Relaxed structures: I4/mmm Gd2BiO2(001) on Pm-3m SrTiO3(100)

1 cell of Gd2BiO2(001) on 1 of SrTiO3(100), with [100] along [010]; the film is strained by +0.5% and +0.5% in the plane and −0.2% along its normal. The learned potential PET-MAD placed the film on the substrate, for up to three pairs of terminations. DFT then relaxed up to 6 Å on each side of the interface, with the rest of the substrate held and the rest of the film rigid, and the same atoms of each slab alone.

The interface (2 Bi, 4 Gd, 19 O, 5 Sr and 5 Ti atoms), relaxed in r2SCAN+rVV10:
35
Lattice="3.902 0 0 0 3.902 0 0 0 44.8" pbc="T T F"
O 1.948 1.948 7.015
Sr 0.004 0.002 7.224
Ti 1.952 1.952 8.916
O 3.901 1.949 8.961
O 1.95 3.9 8.96
O 1.95 1.949 10.927
Sr 0.002 0.001 10.969
O 1.951 0 12.862
O 0 1.951 12.862
Ti 1.951 1.951 12.862
Sr 0 0 14.813
O 1.951 1.951 14.813
O 1.951 0 16.764
O 0 1.951 16.764
Ti 1.951 1.951 16.764
Sr 0 0 18.715
O 1.951 1.951 18.715
Ti 1.952 1.951 20.607
O 1.953 0 20.735
O 0.002 1.95 20.735
Sr 0.002 0 22.513
O 1.954 1.95 22.719
Ti 1.956 1.95 24.508
O 0.006 1.949 24.841
O 1.958 3.901 24.841
Gd 0.008 3.9 26.543
O 0.009 1.949 27.68
O 1.96 3.9 27.68
Gd 1.96 1.949 28.835
Bi 0.009 3.899 31.043
Gd 1.947 1.948 33.243
O 3.901 1.949 34.315
O 1.949 3.9 34.314
Gd 3.898 3.899 35.41
Bi 1.951 1.947 37.867

The strained slab of I4/mmm Gd2BiO2(001) alone (2 Bi, 4 Gd and 4 O atoms), relaxed in r2SCAN+rVV10:
10
Lattice="3.902 0 0 0 3.902 0 0 0 25.6" pbc="T T F"
Gd 0.019 3.895 7.242
O 0.019 1.944 8.218
O 1.97 3.895 8.218
Gd 1.97 1.944 9.485
Bi 0.019 3.894 11.489
Gd 1.957 1.943 13.688
O 0.009 1.943 14.76
O 1.959 3.894 14.759
Gd 0.006 3.894 15.855
Bi 1.961 1.941 18.312

The interface (2 Bi, 4 Gd, 19 O, 5 Sr and 5 Ti atoms), relaxed in r2SCAN+rVV10:
35
Lattice="3.902 0 0 0 3.902 0 0 0 44.8" pbc="T T F"
O 1.989 0.034 6.937
O 0.046 1.979 6.943
Ti 1.89 1.905 7.031
Sr 3.867 3.886 8.771
O 1.97 1.957 8.871
O 1.979 0.001 10.822
Ti 1.908 1.948 10.839
O 0.022 1.952 10.822
Sr 0 0 12.761
O 1.951 1.951 12.761
O 1.951 0 14.712
O 0 1.951 14.712
Ti 1.951 1.951 14.712
Sr 0 0 16.663
O 1.951 1.951 16.663
O 1.951 0 18.614
O 0 1.951 18.614
Ti 1.951 1.951 18.614
Sr 0.001 0 20.477
O 1.952 1.95 20.612
Ti 1.953 1.95 22.492
O 0.002 1.949 22.6
O 1.953 3.901 22.6
Sr 0.002 3.9 24.187
O 1.953 1.949 24.708
Gd 1.957 1.947 26.942
O 0.006 1.946 27.899
O 1.957 3.897 27.899
Gd 0.006 3.897 29.171
Bi 1.958 1.947 31.153
Gd 3.896 3.898 33.352
O 3.898 1.947 34.424
O 1.948 3.898 34.425
Gd 1.944 1.947 35.52
Bi 3.899 3.896 37.977
